Relaxed point defects in BaHfV2O8 (C2/m)

Each is one defect in a periodic cell, named by the atoms that it adds and removes. Nearby atoms may have rearranged, and its site needn't be the most stable one. Unless it was free, the lattice is the bulk crystal's, which may come from another functional.

One interstitial H atom (Ba4HHf4O32V8, charge +1), loosely relaxed in r2SCAN:
49
Lattice="-0.4037 5.7046 7.7337 0.4037 5.7046 -7.7337 -8.8917 5.7046 -0.0132" pbc="T T T"
O -1.406 8.527 -4.506
O -5.981 11.278 -4.505
Ba 0.098 5.668 -3.839
Ba -4.242 8.585 -3.833
O -2.646 5.734 -3.249
O -7.009 8.491 -3.168
V -3.187 5.776 -1.668
V -3.289 11.419 -1.674
V -7.609 14.319 -1.68
V -7.676 8.531 -1.645
O -8.668 7.092 -1.472
O -4.172 7.202 -1.458
O -8.603 10.003 -1.482
O -4.281 10.001 -1.462
O -8.457 12.816 -1.496
O -4.2 12.921 -1.506
O -8.652 15.692 -1.478
O -4.116 4.322 -1.427
O -1.909 5.801 -0.544
O -6.497 8.504 -0.41
O -2.087 11.397 -0.449
O -6.393 14.552 -0.425
Hf -4.351 2.862 0.007
H -6.692 4.426 0.031
Hf -4.511 8.593 0.024
Hf -8.846 11.422 0.002
Hf -0.143 11.419 0.005
O -6.933 5.402 0.412
O -2.397 2.863 0.498
O -6.869 11.472 0.474
O -2.552 8.489 0.571
O -0.189 1.402 1.494
O -4.669 4.342 1.504
O -0.24 4.319 1.514
O -0.28 7.123 1.497
O -4.697 10.035 1.483
O -0.379 10.016 1.497
O -4.725 12.941 1.511
O -4.911 7.209 1.556
V -1.17 2.854 1.697
V -5.71 5.689 1.731
V -1.286 8.536 1.712
V -5.668 11.47 1.68
O -6.29 11.433 3.224
O -1.855 8.535 3.281
Ba -4.602 8.766 3.883
Ba -9.055 11.448 3.875
O -3.027 5.632 4.546
O -7.366 8.685 4.533

One interstitial H atom (Ba4HHf4O32V8, charge -1), loosely relaxed in r2SCAN:
49
Lattice="-0.4037 5.7046 7.7337 0.4037 5.7046 -7.7337 -8.8917 5.7046 -0.0132" pbc="T T T"
O -4.715 9.578 -5.948
O -5.941 11.598 -4.638
O -1.31 8.525 -4.405
Ba 0.2 5.947 -3.87
Ba -4.146 8.138 -3.826
O -6.977 8.426 -3.203
O -2.545 5.885 -3.116
O -3.692 3.842 -1.795
V -7.662 14.368 -1.759
V -7.615 8.601 -1.674
V -3.19 5.532 -1.592
O -8.488 10.121 -1.563
V -3.24 11.368 -1.623
O -4.075 9.817 -1.517
O -8.612 12.932 -1.461
O -4.247 6.961 -1.416
O -8.678 7.232 -1.449
O -4.282 12.714 -1.362
O -6.36 14.417 -0.672
O -1.908 5.652 -0.465
O -6.423 8.553 -0.463
O -1.995 11.414 -0.442
Hf -0.021 0.058 0.003
Hf -4.424 3.011 -0.008
H -4.423 4.987 -0.036
Hf -4.425 8.425 -0.004
Hf -8.822 11.466 -0.02
O -6.938 5.653 0.439
O -6.85 11.412 0.426
O -2.434 8.554 0.474
O -2.497 3.011 0.677
O -0.24 1.525 1.44
O -4.602 6.951 1.411
O -0.17 7.229 1.43
O -4.574 12.717 1.36
O -4.772 9.818 1.509
O -0.36 10.124 1.546
O -0.256 4.43 1.556
V -5.672 5.54 1.589
V -5.611 11.363 1.614
V -1.225 8.601 1.668
V -1.186 2.958 1.751
O -1.847 8.433 3.204
O -6.246 11.548 3.157
Ba -4.701 8.139 3.812
Ba -9.06 11.679 3.851
O -7.523 8.539 4.403
O -3.019 5.85 4.563
O -9.001 10.133 6.163

One interstitial H atom (Ba4HHf4O32V8, atomic moments summing to 0.9 μB), loosely relaxed in r2SCAN:
49
Lattice="-0.4037 5.7046 7.7337 0.4037 5.7046 -7.7337 -8.8917 5.7046 -0.0132" pbc="T T T"
O -1.42 8.554 -4.521
O -5.989 11.266 -4.388
Ba -4.285 8.684 -3.854
Ba 0.176 5.675 -3.849
O -2.586 5.718 -3.209
O -7.038 8.483 -3.195
V -7.673 8.523 -1.658
V -3.287 11.439 -1.662
V -7.628 14.298 -1.71
V -3.174 5.769 -1.646
O -8.661 7.089 -1.478
O -4.145 7.211 -1.465
O -8.611 9.991 -1.488
O -8.498 12.801 -1.507
O -4.19 12.914 -1.477
O -8.657 15.691 -1.494
O -4.109 4.318 -1.435
O -4.269 10.015 -1.447
O -1.923 5.773 -0.489
O -2.058 11.405 -0.457
O -6.394 14.47 -0.509
O -6.47 8.506 -0.45
H -6.686 4.498 0.05
Hf -4.489 8.584 0.048
Hf -8.839 11.416 -0.005
Hf -0.11 11.409 0.013
Hf -4.383 2.92 0.08
O -6.943 5.408 0.408
O -2.388 2.841 0.484
O -2.497 8.536 0.494
O -6.861 11.449 0.455
O -0.185 1.402 1.498
O -4.734 4.274 1.489
O -0.234 4.315 1.503
O -0.27 7.12 1.482
O -4.688 10.035 1.508
O -0.368 10.014 1.518
O -4.719 12.911 1.534
O -4.823 7.27 1.574
V -1.173 2.854 1.683
V -1.278 8.535 1.682
V -5.676 11.459 1.685
V -5.729 5.776 1.83
O -1.893 8.493 3.237
O -6.339 11.424 3.215
Ba -0.243 5.737 3.872
Ba -4.607 8.71 3.918
O -3.05 5.68 4.531
O -7.413 8.647 4.482
